Relaxed surfaces of Pt3Ag2Au4 (Cm)

Miller indices refer to the conventional cell with roughly a = 14.8 Å, b = 2.8 Å, c = 7.8 Å, beta = 115.0°. A slab's termination, or an adsorbate's site, needn't be the most stable one. Unless it was free, the lattice is the bulk crystal's, which may come from another functional.

A (001) slab with O added as an adsorbate (Ag12Au24OPt18), relaxed in r2SCAN with the first 27 atoms held:
55
Lattice="8.5003 0 0 -4.2501 7.418 0 0 0 26.3112" pbc="T T F"
Pt 1.417 0.745 6.041
Pt 4.25 0.745 6.041
Pt 7.084 0.745 6.041
Au 0 3.196 5.96
Au 2.833 3.196 5.96
Au 5.667 3.196 5.96
Au -1.417 5.747 5.967
Au 1.417 5.747 5.967
Au 4.25 5.747 5.967
Pt -1.417 4.065 8.331
Pt 1.417 4.065 8.331
Pt 4.25 4.065 8.331
Au 0 1.586 8.352
Au 2.833 1.586 8.352
Au 5.667 1.586 8.352
Ag -2.833 6.52 8.395
Ag 0 6.52 8.395
Ag 2.833 6.52 8.395
Pt 0 0.036 10.729
Pt 2.833 0.036 10.729
Pt 5.667 0.036 10.729
Au -1.417 2.489 10.713
Au 1.417 2.489 10.713
Au 4.25 2.489 10.713
Ag -2.833 4.957 10.711
Ag 0 4.957 10.711
Ag 2.833 4.957 10.711
Pt -1.413 4.068 13.096
Pt 1.417 4.07 13.113
Pt 4.247 4.068 13.096
Au -2.833 6.556 13.084
Au -0.001 6.555 13.093
Au 2.834 6.555 13.093
Au 0.004 1.641 13.177
Au 2.829 1.641 13.177
Au 5.667 1.639 13.159
Au -2.833 4.951 15.42
Ag 4.25 2.459 15.543
Ag 7.083 2.459 15.543
Au 0.002 4.916 15.45
Au 2.831 4.916 15.45
Pt -1.417 7.414 15.507
Pt 1.417 7.404 15.481
Pt 4.25 7.414 15.507
Ag 1.417 2.449 15.611
Pt 5.667 3.411 17.826
Au -1.419 5.821 17.837
Au 4.252 5.821 17.837
Au 1.417 5.851 17.832
Ag 1.417 0.812 17.927
Ag 4.265 0.918 17.879
Ag 7.069 0.918 17.879
Pt -0.133 3.432 17.967
Pt 2.966 3.432 17.967
O 1.417 2.82 19.01

A (001) slab with O added as an adsorbate (Ag12Au24OPt18), relaxed in r2SCAN with the first 27 atoms held:
55
Lattice="8.5003 0 0 -4.2501 7.418 0 0 0 26.3112" pbc="T T F"
Pt 1.417 0.745 6.041
Pt 4.25 0.745 6.041
Pt 7.084 0.745 6.041
Au 0 3.196 5.96
Au 2.833 3.196 5.96
Au 5.667 3.196 5.96
Au -1.417 5.747 5.967
Au 1.417 5.747 5.967
Au 4.25 5.747 5.967
Pt -1.417 4.065 8.331
Pt 1.417 4.065 8.331
Pt 4.25 4.065 8.331
Au 0 1.586 8.352
Au 2.833 1.586 8.352
Au 5.667 1.586 8.352
Ag -2.833 6.52 8.395
Ag 0 6.52 8.395
Ag 2.833 6.52 8.395
Pt 0 0.036 10.729
Pt 2.833 0.036 10.729
Pt 5.667 0.036 10.729
Au -1.417 2.489 10.713
Au 1.417 2.489 10.713
Au 4.25 2.489 10.713
Ag -2.833 4.957 10.711
Ag 0 4.957 10.711
Ag 2.833 4.957 10.711
Pt -1.417 4.069 13.107
Pt 1.416 4.068 13.098
Pt 4.25 4.068 13.098
Au -2.831 6.557 13.092
Au -0.002 6.557 13.092
Au 2.833 6.561 13.09
Au -0.001 1.642 13.171
Au 2.833 1.633 13.171
Au 5.668 1.642 13.171
Au 0.002 4.918 15.444
Au 2.833 4.946 15.425
Au 5.665 4.918 15.444
Ag 1.421 2.449 15.546
Ag 4.246 2.449 15.546
Pt -4.247 7.413 15.507
Pt -1.417 7.387 15.519
Pt 1.413 7.413 15.507
Ag 7.084 2.46 15.577
Pt 2.833 3.393 17.831
Au 1.43 5.822 17.844
Au 4.237 5.822 17.844
Au -1.417 5.9 17.834
Ag 1.427 0.91 17.899
Ag 4.24 0.91 17.899
Ag 7.084 0.894 17.88
Pt 0.147 3.349 17.924
Pt 5.52 3.349 17.924
O -1.417 3.921 18.985

A (001) slab with O added as an adsorbate (Ag12Au24OPt18), relaxed in r2SCAN with the first 27 atoms held:
55
Lattice="8.5003 0 0 -4.2501 7.418 0 0 0 26.3112" pbc="T T F"
Ag 1.417 0.927 5.934
Ag 4.25 0.927 5.934
Ag 7.084 0.927 5.934
Pt 0 3.401 6.02
Pt 2.833 3.401 6.02
Pt 5.667 3.401 6.02
Au -1.417 5.808 5.954
Au 1.417 5.808 5.954
Au 4.25 5.808 5.954
Ag 1.417 2.446 8.29
Ag 4.25 2.446 8.29
Ag 7.084 2.446 8.29
Pt -1.417 7.404 8.302
Pt 1.417 7.404 8.302
Pt 4.25 7.404 8.302
Au 0 4.943 8.377
Au 2.833 4.943 8.377
Au 5.667 4.943 8.377
Au 0 1.643 10.665
Au 2.833 1.643 10.665
Au 5.667 1.643 10.665
Pt -1.417 4.074 10.702
Pt 1.417 4.074 10.702
Pt 4.25 4.074 10.702
Au -2.833 6.555 10.729
Au 0 6.555 10.729
Au 2.833 6.555 10.729
Pt 0 0.038 13.091
Pt 2.835 0.038 13.082
Pt 5.665 0.038 13.082
Au -1.419 2.494 13.107
Au 1.419 2.495 13.107
Au 4.25 2.498 13.125
Ag -2.836 4.966 13.111
Ag 0 4.96 13.107
Ag 2.836 4.966 13.111
Ag -2.835 6.521 15.442
Ag 0 6.503 15.416
Ag 2.836 6.521 15.442
Au 0 1.567 15.484
Au 2.826 1.563 15.486
Au 5.674 1.563 15.486
Pt -1.425 4.048 15.473
Pt 1.425 4.048 15.473
Pt 4.25 4.062 15.496
Pt 4.251 0.733 17.8
Au 0.001 3.231 17.824
Au 4.251 5.588 17.846
Pt 1.537 0.771 17.902
Pt 6.965 0.771 17.901
Au 2.835 3.181 17.868
Au 5.667 3.181 17.868
Au -1.406 5.726 17.852
Au 1.407 5.726 17.852
O 0.001 0.116 18.965

A (001) slab with OH added as an adsorbate (Ag12Au24HOPt18), relaxed in r2SCAN with the first 27 atoms held:
56
Lattice="8.5003 0 0 -4.2501 7.418 0 0 0 26.3112" pbc="T T F"
Pt 1.417 0.745 6.041
Pt 4.25 0.745 6.041
Pt 7.084 0.745 6.041
Au 0 3.196 5.96
Au 2.833 3.196 5.96
Au 5.667 3.196 5.96
Au -1.417 5.747 5.967
Au 1.417 5.747 5.967
Au 4.25 5.747 5.967
Pt -1.417 4.065 8.331
Pt 1.417 4.065 8.331
Pt 4.25 4.065 8.331
Au 0 1.586 8.352
Au 2.833 1.586 8.352
Au 5.667 1.586 8.352
Ag -2.833 6.52 8.395
Ag 0 6.52 8.395
Ag 2.833 6.52 8.395
Pt 0 0.036 10.729
Pt 2.833 0.036 10.729
Pt 5.667 0.036 10.729
Au -1.417 2.489 10.713
Au 1.417 2.489 10.713
Au 4.25 2.489 10.713
Ag -2.833 4.957 10.711
Ag 0 4.957 10.711
Ag 2.833 4.957 10.711
Pt -1.417 4.069 13.101
Pt 1.413 4.07 13.104
Pt 4.248 4.071 13.091
Au -0.006 6.545 13.122
Au -2.836 6.556 13.082
Au 2.831 6.556 13.079
Au -0.002 1.64 13.171
Au 2.831 1.632 13.163
Au 5.664 1.633 13.157
Au -2.826 4.964 15.423
Au 2.83 4.964 15.423
Pt 0 0.009 15.517
Pt 2.83 0.005 15.522
Pt 5.668 0 15.505
Ag 4.255 2.467 15.518
Ag 7.086 2.459 15.546
Au 0.001 4.934 15.499
Ag 1.421 2.457 15.557
Pt 5.652 3.446 17.797
Pt 2.889 3.454 17.795
Ag 1.475 0.906 17.922
Ag 7.049 0.918 17.897
Ag 4.264 0.963 17.889
Pt 0.021 3.488 17.859
Au -1.412 5.848 17.88
Au 4.266 5.842 17.872
Au 1.447 5.863 17.887
O 0.154 2.181 19.443
H 0.664 2.601 20.146

A (001) slab with OH added as an adsorbate (Ag12Au24HOPt18), relaxed in r2SCAN with the first 27 atoms held:
56
Lattice="8.5003 0 0 -4.2501 7.418 0 0 0 26.3112" pbc="T T F"
Pt 1.417 0.745 6.041
Pt 4.25 0.745 6.041
Pt 7.084 0.745 6.041
Au 0 3.196 5.96
Au 2.833 3.196 5.96
Au 5.667 3.196 5.96
Au -1.417 5.747 5.967
Au 1.417 5.747 5.967
Au 4.25 5.747 5.967
Pt -1.417 4.065 8.331
Pt 1.417 4.065 8.331
Pt 4.25 4.065 8.331
Au 0 1.586 8.352
Au 2.833 1.586 8.352
Au 5.667 1.586 8.352
Ag -2.833 6.52 8.395
Ag 0 6.52 8.395
Ag 2.833 6.52 8.395
Pt 0 0.036 10.729
Pt 2.833 0.036 10.729
Pt 5.667 0.036 10.729
Au -1.417 2.489 10.713
Au 1.417 2.489 10.713
Au 4.25 2.489 10.713
Ag -2.833 4.957 10.711
Ag 0 4.957 10.711
Ag 2.833 4.957 10.711
Pt -1.417 4.075 13.123
Pt 1.413 4.07 13.092
Pt 4.254 4.07 13.092
Au -2.835 6.552 13.093
Au 0.002 6.552 13.093
Au 2.833 6.562 13.075
Au -0.003 1.646 13.173
Au 2.833 1.64 13.162
Au 5.67 1.646 13.173
Au 2.833 4.973 15.408
Ag 1.41 2.458 15.539
Ag 4.257 2.458 15.539
Au 0.009 4.915 15.471
Au 5.658 4.915 15.471
Pt -4.243 7.417 15.496
Pt -1.417 7.394 15.474
Pt 1.41 7.417 15.496
Ag 7.084 2.466 15.605
Pt 2.833 3.435 17.755
Au -1.417 5.826 17.832
Ag 7.084 0.849 17.864
Ag 1.436 0.904 17.879
Ag 4.231 0.904 17.879
Au 1.415 5.834 17.871
Au 4.252 5.834 17.871
Pt 0.138 3.385 17.965
Pt 5.529 3.385 17.965
O -1.417 3.044 19.379
H -1.417 3.789 19.995

A (001) slab with OH added as an adsorbate (Ag12Au24HOPt18), relaxed in r2SCAN with the first 27 atoms held:
56
Lattice="8.5003 0 0 -4.2501 7.418 0 0 0 26.3112" pbc="T T F"
Pt 1.417 0.745 6.041
Pt 4.25 0.745 6.041
Pt 7.084 0.745 6.041
Au 0 3.196 5.96
Au 2.833 3.196 5.96
Au 5.667 3.196 5.96
Au -1.417 5.747 5.967
Au 1.417 5.747 5.967
Au 4.25 5.747 5.967
Pt -1.417 4.065 8.331
Pt 1.417 4.065 8.331
Pt 4.25 4.065 8.331
Au 0 1.586 8.352
Au 2.833 1.586 8.352
Au 5.667 1.586 8.352
Ag -2.833 6.52 8.395
Ag 0 6.52 8.395
Ag 2.833 6.52 8.395
Pt 0 0.036 10.729
Pt 2.833 0.036 10.729
Pt 5.667 0.036 10.729
Au -1.417 2.489 10.713
Au 1.417 2.489 10.713
Au 4.25 2.489 10.713
Ag -2.833 4.957 10.711
Ag 0 4.957 10.711
Ag 2.833 4.957 10.711
Pt -1.421 4.07 13.103
Pt 1.417 4.074 13.091
Pt 4.254 4.07 13.103
Au -2.833 6.553 13.101
Au 0.001 6.557 13.082
Au 2.832 6.557 13.082
Au 0 1.638 13.166
Au 2.834 1.638 13.166
Au 5.667 1.64 13.172
Au -0.003 4.958 15.429
Au 2.836 4.958 15.429
Pt 5.667 0.002 15.509
Ag 1.417 2.462 15.527
Au 5.667 4.923 15.481
Pt -4.245 7.415 15.5
Pt -1.422 7.415 15.5
Ag 4.258 2.466 15.556
Ag 7.075 2.466 15.556
Pt 0.029 3.431 17.808
Pt 2.804 3.431 17.808
Ag 1.417 0.947 17.894
Ag 4.239 0.932 17.885
Ag 7.095 0.932 17.885
Pt 5.667 3.423 17.937
Au -1.402 5.848 17.87
Au 1.417 5.838 17.886
Au 4.236 5.848 17.87
O 5.667 3.343 19.904
H 5.667 2.42 20.187
